Relaxed surfaces of In3AsTe3 (Cm)

Miller indices refer to the conventional cell with roughly a = 14.5 Å, b = 4.3 Å, c = 7.6 Å, beta = 99.9°. A slab's termination, or an adsorbate's site, needn't be the most stable one. Unless it was free, the lattice is the bulk crystal's, which may come from another functional.

A (001) slab (2 As, 6 In and 6 Te atoms), relaxed in r2SCAN+rVV10 with the first 6 atoms held:
14
Lattice="4.3428 0 0 2.1714 7.2338 0 0 0 27.7135" pbc="T T F"
As 2.171 2.069 10.994
In 4.343 1.265 12.305
Te 2.171 5.877 13.073
Te 4.343 2.936 14.64
In 2.171 2.001 16.194
Te 4.343 6.428 16.301
Te 4.34 1.558 7.102
In 2.169 0.853 8.626
Te 4.343 5.228 8.851
In 2.172 4.687 10.568
In 2.171 5.962 18.079
As 2.172 3.313 18.535
In 4.343 2.193 19.454
Te 2.17 7.003 20.638

A (010) slab (5 As, 15 In and 15 Te atoms), relaxed in r2SCAN+rVV10:
35
Lattice="7.5741 0 0 -2.3895 14.2689 0 0 0 23.0256" pbc="T T F"
Te -0.217 2.407 6.326
Te 0.198 13.254 6.926
As 5.413 6.219 6.966
Te 2.431 9.746 7.03
In 0.199 0.076 7.646
In 5.391 3.733 7.635
In 3.125 7.206 7.613
Te -0.899 9.858 9.168
In 4.008 10.427 9.231
Te 1.371 5.791 9.323
In -1.178 7.143 9.278
In 1.409 14.062 9.261
Te 3.504 2.63 9.353
As 3.864 13.126 9.359
Te 0.154 2.565 11.513
In 5.148 3.516 11.513
As 5.256 6.161 11.513
In 2.753 6.983 11.513
Te 2.385 9.764 11.513
Te 0.092 12.937 11.513
In 5.041 14.089 11.513
Te 3.504 2.63 13.672
Te 1.371 5.791 13.703
In -1.178 7.143 13.747
As 3.864 13.126 13.667
In 4.008 10.427 13.795
In 1.409 14.062 13.764
Te -0.899 9.858 13.858
In 0.199 0.076 15.379
In 5.391 3.733 15.391
In 3.125 7.206 15.413
Te 2.431 9.746 15.995
As 5.413 6.219 16.059
Te 0.198 13.254 16.099
Te -0.217 2.407 16.7

A (20-1) slab (3 As, 9 In and 9 Te atoms), relaxed in r2SCAN+rVV10 with the first 10 atoms held:
21
Lattice="4.3428 0 0 2.1714 9.5706 0 0 0 30.3971" pbc="T T F"
As 2.171 1.555 11.743
In 4.343 0.029 11.935
Te 4.343 5.187 12.816
In 2.171 3.498 13.566
Te 2.171 8.822 14.698
In 4.343 7.024 14.94
Te 2.171 2.313 16.014
As 4.343 6.077 17.389
In 2.171 4.551 17.581
Te 4.343 0.138 18.462
Te 2.171 0.741 7.155
In 2.171 9.015 8.302
Te 4.343 4.277 8.664
In 2.171 2.783 9.416
Te 2.171 7.32 10.35
In 4.343 8.014 19.218
Te 2.171 3.803 20.322
In 4.343 2 20.619
Te 4.343 6.891 21.703
In 4.343 9.447 22.685
As 4.343 1.3 23.14

A (10-1) slab (4 As, 12 In and 12 Te atoms), relaxed in r2SCAN+rVV10 with the first 13 atoms held:
28
Lattice="4.3428 0 0 0 15.1816 0 0 0 29.6775" pbc="T T F"
In 2.171 6.323 11.829
In 2.171 13.934 12.017
In 0 10.149 12.054
Te 0 2.554 14.289
As 2.171 13.965 14.643
Te 2.171 6.628 14.684
Te 0 9.96 14.767
In 0 12.62 15.389
In 2.171 1.265 15.613
In 0 5.05 15.577
Te 2.171 8.852 17.848
As 0 5.081 18.202
Te 0 12.926 18.243
Te 0 5.13 7.193
Te 2.171 8.963 7.194
In 0 7.914 8.472
In 2.171 4.361 8.735
Te 2.171 11.39 10.742
Te 0 0.166 11.068
As 0 7.644 11.093
Te 2.171 3.597 11.285
Te 2.171 1.007 18.378
In 2.171 3.667 18.496
In 0 7.603 19.194
In 2.171 11.381 19.21
As 2.171 11.517 21.829
Te 0 7.282 21.891
In 0 10.03 21.907

A (310) slab (4 As, 12 In and 12 Te atoms), relaxed in r2SCAN+rVV10 with the first 13 atoms held:
28
Lattice="7.5741 0 0 -1.1948 9.661 0 0 0 28.2376" pbc="T T F"
Te 2.381 1.394 11.446
As 4.001 5.386 12.151
In 1.544 6.07 12.775
Te 5.486 9.599 13.057
In 4.065 0.49 13.562
Te 0.166 3.735 13.584
In 5.161 4.667 14.435
Te 1.186 8.127 14.653
As 4.001 2.457 15.358
In 1.544 3.141 15.982
Te 5.486 6.671 16.264
Te 0.166 0.807 16.791
In 2.871 7.223 16.769
Te 1.536 0.419 7.317
In 6.669 0.493 8.56
As 4.042 8.031 8.816
Te 6.276 3.196 8.933
In 1.701 9.007 9.459
Te 0.226 6.711 10.384
In 4.25 3.258 10.659
In 5.165 7.602 11.153
In 5.116 1.573 17.659
Te 1.13 5.227 17.859
As 3.021 8.976 18.759
In 1.933 0.437 18.957
Te 5.486 3.594 19.563
In 2.818 3.801 19.59
Te 1.236 2.086 21.032

A (511) slab (5 As, 15 In and 15 Te atoms), relaxed in r2SCAN+rVV10 with the first 14 atoms held:
35
Lattice="8.7308 0 0 -4.3669 12.2947 0 0 0 25.6712" pbc="T T F"
Te 4.554 1.334 11.542
As 0.231 1.46 11.762
In 6.83 2.993 11.807
In 2.317 3.11 11.826
Te -0.051 7.823 11.786
In 2.49 9.115 11.797
Te 4.759 7.621 11.943
Te -1.973 10.56 13.729
As 2.434 10.687 13.948
In 0.157 0.042 14.012
Te 6.519 4.755 13.972
In 0.33 6.047 13.983
In 0.303 12.22 13.993
Te 2.599 4.553 14.129
Te 0.117 7.409 7.335
As 4.579 7.164 7.365
In 2.569 8.596 7.959
In -2.283 8.643 8.339
Te -1.659 11.214 8.928
As 2.346 4.185 9.414
Te 6.723 4.373 9.376
Te 2.16 10.892 9.451
In 0.4 5.844 9.811
In 4.286 5.901 9.799
In -4.017 11.832 10.069
In 7.017 2.618 15.712
Te 4.662 7.274 16.064
In 2.399 8.882 16.059
Te 4.452 1.644 16.242
In -1.841 8.898 16.161
As 0.272 7.361 16.256
Te 0.494 1.307 16.46
In 0.403 11.519 17.856
Te -2.176 10.854 18.173
Te 2.752 10.42 18.401
